Relaxed structures from a DFT study of interstitial H in amorphous In-Ga-Zn oxide (In:Ga:Zn = 10:1:1)

They can include metastable forms and reference structures, such as a clean host or a free molecule. Learned potentials proposed many of the starting structures, and made any amorphous part.

A periodic cell (Ga6HIn60O105Zn6, charge -1), relaxed in HSE06:
178
Lattice="13.3438 0 0 0 13.3438 0 0 0 13.3438" pbc="T T T"
O 8.3 2.449 0.043
In 8.258 7.16 0.064
O 6.006 0.919 0.218
O 3.32 1.673 0.175
In 11.919 1.523 0.308
O 0.43 2.626 0.33
O 4.159 5.932 0.31
O 6.501 9.198 0.333
Ga 11.156 9.282 0.422
O 6.905 5.636 0.458
O 9.286 9.057 0.45
In 3.377 3.884 0.596
O 4.138 11.778 0.736
O 8.144 12.162 0.696
O 1.253 10.682 0.816
O 11.504 11.087 0.818
In 6.657 2.871 1.217
H 9.564 4.483 1.238
O 12.819 5.208 1.157
Ga 1.782 8.943 1.266
In 10.987 6.016 1.573
In 5.237 10.231 1.616
O 11.607 8.099 1.736
O 3.563 8.985 1.681
In 10.001 12.482 1.733
In 4.745 0.172 1.794
O 11.344 2.736 1.832
Zn 0.012 3.489 1.997
In 5.351 5.869 1.985
O 5.072 3.803 2.131
O 9.027 6.878 2.147
In 13.247 11.676 2.092
O 11.997 0.034 2.171
O 2.103 4.141 2.301
In 9.343 8.821 2.765
O 6.255 1.332 2.888
O 1.334 8.098 2.879
O 5.872 11.905 2.91
O 3.231 0.923 3.008
O 9.47 10.856 2.961
O 9.147 0.532 3.05
In 9.774 2.554 3.075
O 7.923 3.545 3.09
O 3.795 6.426 3.348
O 10.52 4.872 3.438
In 1.693 5.94 3.36
O 6.645 6.257 3.533
O 5.463 9.108 3.621
O 12.626 10.328 3.55
O 0.25 2.725 3.796
In 8.566 5.488 3.795
In 12.726 8.223 3.756
In 3.304 8.7 3.763
O 0.72 12.693 3.823
In 2.497 2.789 3.9
In 7.421 13.13 3.877
O 13.078 6.124 3.998
In 12.453 0.831 4.174
O 3.217 10.774 4.184
In 6.274 2.846 4.364
Ga 6.497 7.835 4.449
O 10.727 8.411 4.353
Zn 10.667 10.734 4.436
In 12.19 4.236 4.516
In 2.743 12.886 4.454
O 8.096 8.675 4.575
O 11.004 2.366 4.798
O 4.373 3.502 4.839
In 5.32 10.944 4.756
O 11.552 12.335 5.144
O 2.024 4.794 5.24
In 4.004 5.733 5.377
O 2.821 7.546 5.4
In 0.08 11.214 5.378
O 7.142 1.166 5.567
O 2.512 1.581 5.636
O 7.136 11.755 5.556
O 4.454 12.655 5.74
O 8.846 6.29 5.76
Ga 9.503 8.172 5.755
O 0.229 9.079 5.756
O 7.353 3.9 5.895
O 5.726 7.091 5.947
O 9.841 10.209 6.199
O 12.896 1.026 6.315
O 1.734 12.194 6.294
O 4.77 9.949 6.537
O 12.32 4.45 6.576
In 3.784 2.86 6.822
Zn 0.831 5.177 6.767
In 8.351 2.251 6.928
In 6.992 5.649 6.928
In 1.855 8.229 7.006
In 5.954 13.308 7.027
In 11.429 2.208 7.053
In 10.777 12.186 7.115
O 9.883 0.707 7.197
In 1.328 0.751 7.173
O 4.567 4.816 7.189
O 10.586 7.635 7.17
In 8.051 10.689 7.198
In 3.383 11.303 7.208
In 10.486 5.546 7.409
In 12.232 8.782 7.382
O 12.509 11.012 7.405
O 9.943 3.519 7.597
O 0.244 7.066 7.637
O 5.352 1.851 7.661
In 5.412 8.473 7.784
O 7.539 8.812 7.866
O 2.004 10.002 8.214
O 3.455 7.677 8.275
O 2.511 2.009 8.361
O 7.004 12.079 8.399
O 1.827 5.027 8.506
O 8.543 5.646 8.499
O 4.339 12.563 8.532
O 6.098 6.648 8.634
O 9.666 11.225 8.704
O 7.693 2.564 8.854
In 4.054 5.819 9.018
O 1.199 12.942 9.017
O 12.118 1.892 9.141
In 0.334 10.992 9.245
O 11.492 5.533 9.276
O 12.472 9.177 9.449
In 5.701 2.747 9.525
In 7.912 7.452 9.495
Ga 8.286 4.137 9.579
In 0.249 6.085 9.552
O 4.93 9.627 9.593
In 3.103 0.308 9.85
In 2.055 3.422 9.943
Zn 8.581 12.215 9.94
O 4.029 3.974 9.959
In 2.949 9.072 9.973
In 11.496 3.577 10.129
In 5.643 11.735 10.125
In 10.599 9.87 10.154
In 13.178 0.598 10.348
O 9.722 8.023 10.256
O 12.135 12.082 10.264
O 0.184 4.096 10.516
O 6.704 4.366 10.477
O 1.697 7.429 10.49
O 4.803 1.281 10.659
O 9.586 4.077 10.803
O 1.699 1.535 10.922
Zn 10.802 6.598 11.006
O 4.476 6.718 10.999
O 1.382 10.277 11.012
O 7.367 13.171 10.974
O 3.757 12.111 11.14
O 6.865 10.381 11.172
O 12.695 6.535 11.495
O 7.178 7.306 11.522
O 9.648 11.168 11.502
In 0.193 8.519 11.575
In 5.621 8.742 11.623
In 5.776 5.379 12.018
O 3.632 9.111 12.088
O 11.789 9.485 12.072
In 11.49 12.001 12.243
O 11.551 3.22 12.261
In 2.798 6.774 12.306
Ga 4.798 1.688 12.403
O 2.112 4.726 12.394
O 13.121 0.162 12.459
In 0.012 4.589 12.599
In 2.821 11.014 12.615
In 8.047 0.473 12.784
O 5.232 3.45 12.776
O 10.042 6.183 12.817
In 8.054 10.521 12.835
Zn 1.551 1.355 12.859
In 9.68 3.962 12.885
O 10.305 0.24 13.112
O 1.282 7.86 13.262

A periodic cell (Ga6HIn60O105Zn6, charge -1), relaxed in r2SCAN:
178
Lattice="13.3438 0 0 0 13.3438 0 0 0 13.3438" pbc="T T T"
O 6.042 0.934 0.217
O 3.302 1.597 0.183
In 8.332 6.966 0.154
O 0.448 2.535 0.331
O 4.186 5.902 0.3
O 6.435 9.269 0.337
In 11.952 1.465 0.377
O 9.277 8.954 0.472
Ga 11.146 9.296 0.463
In 3.373 3.83 0.583
O 6.94 5.421 0.553
O 8.104 12.124 0.656
O 1.244 10.589 0.761
O 4.056 11.841 0.77
O 11.425 11.103 0.853
In 6.69 2.995 1.093
O 12.877 5.106 1.111
Ga 1.788 8.895 1.224
O 10.729 2.912 1.307
In 5.182 10.297 1.637
In 11.149 6.037 1.743
O 11.717 8.089 1.695
O 3.577 8.937 1.651
In 9.935 12.48 1.704
In 4.72 0.231 1.797
In 13.269 11.868 1.848
Zn 0.289 3.537 1.938
In 5.329 5.861 2.019
O 11.829 0.208 2.22
O 5.09 3.769 2.191
O 9.058 6.839 2.232
O 2.171 4.181 2.303
In 9.211 8.841 2.769
O 6.254 1.32 2.855
O 1.344 8.107 2.869
O 9.086 0.51 3.043
In 9.715 2.502 3.032
O 7.896 3.572 2.964
O 9.365 10.88 2.97
O 5.806 11.931 2.952
O 3.239 1.045 3.053
O 10.472 4.768 3.377
In 1.669 6.002 3.354
O 3.793 6.433 3.35
O 12.646 10.425 3.393
O 6.63 6.306 3.55
O 0.745 12.759 3.647
O 0.225 2.749 3.688
In 12.725 8.319 3.691
In 3.289 8.73 3.749
O 5.435 9.157 3.651
O 12.95 6.138 3.774
In 8.521 5.446 3.861
In 7.37 13.123 3.884
In 2.467 2.849 3.994
O 3.164 10.816 4.115
In 12.494 0.799 4.16
In 6.163 2.919 4.177
O 10.709 8.47 4.283
Zn 10.729 10.762 4.294
In 2.731 12.949 4.437
In 12.199 4.239 4.455
Ga 6.463 7.882 4.468
O 8.062 8.72 4.621
O 11.012 2.33 4.669
In 5.224 10.981 4.817
O 4.329 3.556 4.89
O 11.603 12.316 5.111
O 1.948 4.825 5.186
In 0.141 11.202 5.234
In 3.994 5.741 5.39
O 2.766 7.516 5.352
O 7.143 1.233 5.535
O 7.073 11.782 5.611
O 2.503 1.659 5.747
O 7.239 4.104 5.695
Ga 9.54 8.241 5.739
O 0.23 9.076 5.659
O 8.888 6.348 5.766
O 4.41 12.733 5.78
O 5.677 7.171 5.976
O 9.835 10.252 6.107
O 12.952 1.148 6.209
O 1.679 12.263 6.185
O 12.321 4.488 6.499
O 4.565 9.988 6.572
Zn 0.832 5.192 6.769
In 11.359 2.229 6.885
In 8.038 2.511 6.894
In 3.861 2.851 6.905
In 6.973 5.769 6.954
In 1.902 8.313 6.965
In 10.827 11.983 7.057
In 6.002 13.285 7.051
O 9.817 3.554 7.211
O 4.627 4.849 7.21
O 10.611 7.708 7.167
In 8.072 10.671 7.206
In 1.27 0.805 7.266
In 10.465 5.584 7.298
In 3.249 11.45 7.321
In 12.31 8.797 7.407
O 12.603 10.962 7.393
O 10.096 0.524 7.489
O 0.304 7.082 7.587
O 5.591 1.958 7.658
In 5.378 8.554 7.803
O 7.527 8.788 7.852
O 1.941 10.012 8.232
O 3.442 7.706 8.283
O 7.104 12.067 8.433
O 2.607 2.006 8.474
O 1.905 5.021 8.471
O 8.548 5.696 8.494
O 4.483 12.593 8.549
O 6.086 6.708 8.701
O 9.696 11.04 8.724
O 12.089 1.943 8.9
O 1.516 12.791 8.855
O 7.867 2.634 8.957
In 4.046 5.856 9.02
O 11.571 5.494 9.102
In 0.301 11.129 9.319
In 0.28 6.096 9.497
O 12.498 9.154 9.503
In 10.635 0.553 9.648
In 5.808 2.768 9.61
In 7.868 7.517 9.589
O 4.886 9.651 9.62
Ga 8.371 4.258 9.672
In 3.151 0.254 9.875
In 2.159 3.446 10.009
In 11.619 3.567 10.022
O 4.133 4.021 10.003
In 2.895 9.102 9.983
Zn 8.61 12.12 9.991
In 5.702 11.64 10.145
In 10.594 9.747 10.221
O 12.06 12.203 10.237
O 0.267 4.105 10.441
O 9.704 7.879 10.434
O 1.68 7.398 10.499
H 0.847 1.2 10.638
O 6.801 4.365 10.582
O 4.798 1.315 10.659
O 9.774 4.425 10.811
Zn 10.74 6.333 10.937
O 4.488 6.743 11.017
O 7.015 10.105 11.026
O 1.338 10.283 11.037
O 7.244 12.939 11.046
O 1.684 1.46 11.058
O 3.81 12.078 11.175
O 12.611 6.453 11.468
O 9.679 11.109 11.544
In 0.151 8.469 11.575
O 7.171 7.181 11.678
In 5.588 8.687 11.69
O 11.679 3.054 12.088
In 5.774 5.378 12.053
O 3.577 9.09 12.106
O 11.809 9.51 12.121
In 11.592 11.994 12.241
O 2.143 4.654 12.336
In 2.796 6.759 12.307
Ga 4.794 1.626 12.418
In 0.013 4.518 12.529
In 2.76 11.03 12.624
In 8.05 0.44 12.737
O 5.182 3.421 12.771
In 8.055 10.448 12.8
In 9.848 3.739 12.885
O 10.333 0.222 13.076
Zn 1.513 1.035 13.062
O 8.217 2.507 13.114
O 10.085 5.819 13.174
O 0.007 13.093 13.232
O 1.236 7.75 13.275

A periodic cell (Ga6HIn60O105Zn6, charge -1), relaxed in HSE06:
178
Lattice="13.3438 0 0 0 13.3438 0 0 0 13.3438" pbc="T T T"
In 8.344 6.966 0.145
O 6.021 0.964 0.228
O 3.276 1.649 0.174
O 0.409 2.542 0.333
O 4.2 5.924 0.315
O 6.426 9.301 0.344
In 11.938 1.461 0.401
O 6.941 5.45 0.547
O 9.269 8.948 0.46
Ga 11.138 9.302 0.454
In 3.372 3.861 0.583
O 8.112 12.135 0.646
O 1.281 10.617 0.769
O 11.434 11.107 0.828
O 4.083 11.849 0.77
In 6.688 3.004 1.086
O 12.851 5.104 1.104
Ga 1.801 8.916 1.236
O 10.691 2.885 1.305
In 11.143 6.04 1.727
O 11.681 8.096 1.706
O 3.584 8.963 1.676
In 5.188 10.311 1.653
In 9.931 12.477 1.706
In 4.738 0.227 1.811
In 13.268 11.87 1.842
Zn 0.311 3.557 1.931
In 5.332 5.869 2.027
O 11.823 0.193 2.24
O 5.124 3.787 2.196
O 9.07 6.843 2.221
O 2.19 4.182 2.317
In 9.258 8.824 2.764
O 6.251 1.331 2.875
O 1.362 8.102 2.87
O 9.423 10.85 2.938
In 9.709 2.478 3.037
O 7.912 3.572 2.986
O 5.815 11.941 2.969
O 9.071 0.491 3.057
O 3.252 1.024 3.056
O 10.485 4.78 3.363
In 1.686 6.001 3.366
O 3.803 6.431 3.37
O 12.688 10.413 3.383
O 6.652 6.324 3.524
O 0.751 12.757 3.644
O 0.228 2.761 3.68
In 12.744 8.311 3.686
O 5.444 9.167 3.668
In 8.538 5.46 3.829
O 12.977 6.138 3.77
In 3.302 8.735 3.759
In 7.353 13.155 3.92
In 2.464 2.836 3.987
O 3.188 10.815 4.128
In 12.509 0.789 4.166
In 6.149 2.949 4.159
O 10.74 8.492 4.292
Zn 10.747 10.752 4.3
In 12.195 4.236 4.438
In 2.738 12.932 4.431
Ga 6.477 7.884 4.459
O 11.025 2.316 4.644
O 8.092 8.691 4.595
In 5.237 10.984 4.83
O 4.316 3.549 4.878
O 11.637 12.284 5.136
O 1.951 4.843 5.186
In 0.155 11.179 5.228
In 3.983 5.744 5.404
O 2.803 7.547 5.374
O 7.128 1.247 5.564
O 7.073 11.792 5.623
O 2.502 1.646 5.726
O 7.171 4.125 5.712
O 8.896 6.334 5.748
Ga 9.56 8.239 5.728
O 0.235 9.066 5.666
O 4.41 12.725 5.793
O 5.695 7.167 5.966
O 9.808 10.246 6.118
O 12.967 1.186 6.2
O 1.688 12.237 6.175
O 12.294 4.523 6.463
O 4.599 9.998 6.589
Zn 0.806 5.199 6.753
In 11.323 2.186 6.87
In 7.981 2.565 6.888
In 3.856 2.839 6.877
In 7.015 5.811 6.931
In 1.906 8.306 6.978
O 9.799 3.536 7.134
O 10.637 7.68 7.137
In 10.844 11.928 7.076
In 5.992 13.283 7.065
In 1.276 0.771 7.235
O 4.551 4.838 7.21
In 8.065 10.674 7.232
In 10.474 5.559 7.288
In 3.261 11.436 7.315
In 12.32 8.776 7.418
O 12.615 10.926 7.407
O 10.155 0.464 7.492
O 0.317 7.094 7.61
O 5.551 1.944 7.674
In 5.369 8.545 7.81
O 7.506 8.798 7.871
O 1.968 10.002 8.233
O 3.447 7.689 8.294
O 2.595 1.976 8.432
O 7.095 12.071 8.438
O 1.855 5.01 8.459
O 8.554 5.692 8.489
O 4.476 12.573 8.556
O 6.093 6.694 8.679
O 9.689 11.012 8.736
O 1.511 12.786 8.845
O 12.038 1.978 8.889
O 7.819 2.675 8.935
In 4.058 5.848 9.026
O 11.581 5.472 9.092
In 0.314 11.113 9.326
In 0.288 6.09 9.508
O 12.495 9.149 9.506
In 10.636 0.551 9.647
In 5.768 2.78 9.607
In 7.864 7.515 9.579
O 4.89 9.633 9.63
Ga 8.34 4.271 9.684
In 3.152 0.237 9.868
In 2.119 3.412 9.909
In 11.624 3.574 10.042
O 4.075 4.009 9.983
In 2.905 9.088 9.991
Zn 8.616 12.12 10.014
In 10.605 9.745 10.236
In 5.701 11.634 10.151
O 12.081 12.17 10.253
O 9.7 7.881 10.396
O 0.28 4.095 10.464
O 1.686 7.394 10.509
H 0.853 1.156 10.61
O 6.76 4.376 10.576
O 4.77 1.337 10.671
O 9.758 4.418 10.802
Zn 10.748 6.337 10.882
O 1.678 1.444 11.023
O 4.486 6.73 11.027
O 1.359 10.267 11.029
O 6.995 10.128 11.055
O 7.232 12.937 11.062
O 3.812 12.077 11.175
O 12.613 6.448 11.448
In 0.161 8.467 11.572
O 9.683 11.092 11.558
O 7.174 7.201 11.671
In 5.596 8.698 11.705
O 11.666 3.072 12.093
In 5.779 5.397 12.07
O 3.596 9.092 12.109
O 11.807 9.462 12.119
In 11.57 12.026 12.239
In 2.797 6.763 12.321
Ga 4.771 1.657 12.428
O 2.112 4.713 12.425
In 0.007 4.523 12.536
In 2.791 11.021 12.627
In 8.03 0.445 12.739
O 5.177 3.447 12.783
In 8.052 10.455 12.812
In 9.843 3.73 12.882
Zn 1.489 1.073 13.038
O 10.325 0.227 13.099
O 8.206 2.509 13.117
O 10.066 5.797 13.186
O 13.33 13.112 13.244
O 1.256 7.791 13.271

A periodic cell (Ga6In60O105Zn6), relaxed in r2SCAN:
177
Lattice="13.3438 0 0 0 13.3438 0 0 0 13.3438" pbc="T T T"
O 6.203 0.853 0.041
In 8.406 7 0.157
O 3.493 1.501 0.33
In 12.062 1.451 0.257
O 0.552 2.492 0.326
O 4.206 5.855 0.31
O 6.486 9.395 0.348
O 6.959 5.544 0.498
Ga 11.182 9.307 0.524
In 3.421 3.768 0.578
O 9.309 8.969 0.562
O 8.444 12.361 0.59
O 1.24 10.538 0.803
O 4.041 11.827 0.758
O 11.432 11.132 0.901
In 6.703 2.866 1.052
O 12.939 5.067 1.164
O 10.769 2.759 1.298
Ga 1.792 8.848 1.254
In 4.716 0.246 1.726
O 3.586 8.912 1.671
In 5.145 10.301 1.659
O 11.748 8.115 1.765
Zn 0.298 3.442 1.948
In 11.247 6.04 1.854
In 13.326 11.871 1.883
In 10.034 12.446 1.938
In 5.356 5.867 2.009
O 11.854 0.201 2.185
O 5.16 3.77 2.156
O 2.195 4.111 2.294
O 9.134 6.797 2.283
O 6.274 1.321 2.737
In 9.269 8.779 2.841
O 7.917 3.538 2.928
O 1.359 8.059 2.9
O 5.827 11.932 2.942
O 9.361 10.827 3.041
O 3.285 1.024 3.095
In 9.752 2.495 3.055
O 9.126 0.495 3.178
In 1.631 5.932 3.284
O 3.777 6.407 3.34
O 10.487 4.672 3.398
O 12.664 10.428 3.434
O 6.665 6.33 3.515
O 5.453 9.159 3.649
O 0.22 2.714 3.722
O 12.895 6.111 3.74
O 0.73 12.774 3.692
In 12.76 8.316 3.755
In 3.305 8.686 3.768
In 8.526 5.396 3.874
In 7.339 13.162 3.889
In 2.467 2.816 4.009
In 6.128 2.93 4.088
In 12.486 0.783 4.228
O 3.164 10.77 4.219
O 10.749 8.494 4.377
Zn 10.718 10.713 4.399
In 12.194 4.17 4.539
Ga 6.488 7.88 4.463
In 2.729 12.945 4.452
O 11.009 2.252 4.724
O 8.082 8.716 4.662
In 5.264 10.97 4.816
O 4.32 3.529 4.886
O 1.933 4.843 5.159
O 11.584 12.292 5.199
In 0.131 11.18 5.282
In 3.993 5.719 5.37
O 2.876 7.547 5.428
O 7.07 1.285 5.473
O 7.202 4.167 5.597
O 0.267 9.047 5.699
O 7.085 11.835 5.654
O 4.425 12.722 5.741
O 2.49 1.645 5.767
O 8.915 6.333 5.772
Ga 9.539 8.221 5.807
O 5.707 7.171 5.969
O 9.79 10.231 6.173
O 1.654 12.271 6.211
O 12.886 1.166 6.332
O 12.358 4.568 6.535
O 4.746 10.054 6.66
Zn 0.884 5.18 6.793
In 7.892 2.606 6.855
In 3.865 2.857 6.937
In 7.009 5.776 6.931
In 11.161 2.001 7.013
O 9.784 3.512 7.033
In 1.937 8.293 7.013
In 5.971 13.304 7.041
O 4.639 4.85 7.182
O 10.619 7.673 7.22
In 8.007 10.675 7.236
In 3.255 11.414 7.224
In 10.819 11.862 7.178
In 1.264 0.812 7.298
In 10.515 5.529 7.295
O 12.615 10.879 7.428
In 12.337 8.721 7.453
O 5.648 1.98 7.649
O 0.358 7.067 7.631
O 10.034 0.311 7.745
In 5.416 8.485 7.801
O 7.549 8.771 7.894
O 3.493 7.707 8.331
O 2.015 10.019 8.265
O 2.603 2.02 8.465
O 1.981 5.009 8.495
O 8.612 5.66 8.479
O 6.961 12.036 8.505
O 4.329 12.666 8.473
O 6.141 6.647 8.692
O 9.586 10.921 8.794
O 7.913 2.699 8.919
O 1.373 12.858 8.936
In 4.086 5.808 9.025
O 11.678 1.881 9.121
O 11.612 5.492 9.12
In 0.325 11.111 9.33
In 0.354 6.056 9.518
O 12.54 9.121 9.547
In 7.944 7.448 9.56
In 5.902 2.703 9.665
Ga 8.419 4.272 9.713
O 5.018 9.562 9.706
In 3.065 0.325 9.896
In 10.514 0.36 9.925
O 4.233 3.944 9.957
In 2.947 9.078 10.016
In 5.423 11.661 10.007
In 2.24 3.404 10.124
In 11.667 3.617 10.105
Zn 8.342 11.73 10.123
O 11.897 12.023 10.2
In 10.646 9.743 10.257
O 0.327 4.087 10.443
O 9.756 7.868 10.444
O 1.726 7.39 10.52
O 8.534 0.267 10.579
O 5.132 1.026 10.62
O 6.862 4.37 10.63
O 9.802 4.461 10.87
Zn 10.803 6.339 10.927
O 4.523 6.712 11.01
O 1.329 10.254 11.059
O 3.658 12.022 11.101
O 2.309 1.649 11.268
O 6.897 10.8 11.257
O 12.666 6.438 11.483
O 7.227 7.405 11.645
In 0.183 8.437 11.591
O 9.684 11.003 11.636
In 5.672 8.846 11.709
In 5.785 5.373 12.056
O 3.634 9.111 12.121
O 11.766 3.204 12.167
O 11.882 9.53 12.195
O 10.698 0.429 12.33
Ga 4.819 1.549 12.338
O 2.204 4.654 12.339
In 2.858 6.753 12.315
In 11.751 11.899 12.28
In 8.315 0.589 12.597
In 0.097 4.558 12.559
In 2.711 11.02 12.643
O 5.206 3.362 12.725
Zn 1.643 1.05 12.964
In 9.94 3.829 12.979
In 8.134 10.545 12.99
O 8.312 2.598 13.126
O 10.178 5.888 13.241
O 0.136 13.026 13.245
O 1.279 7.711 13.29
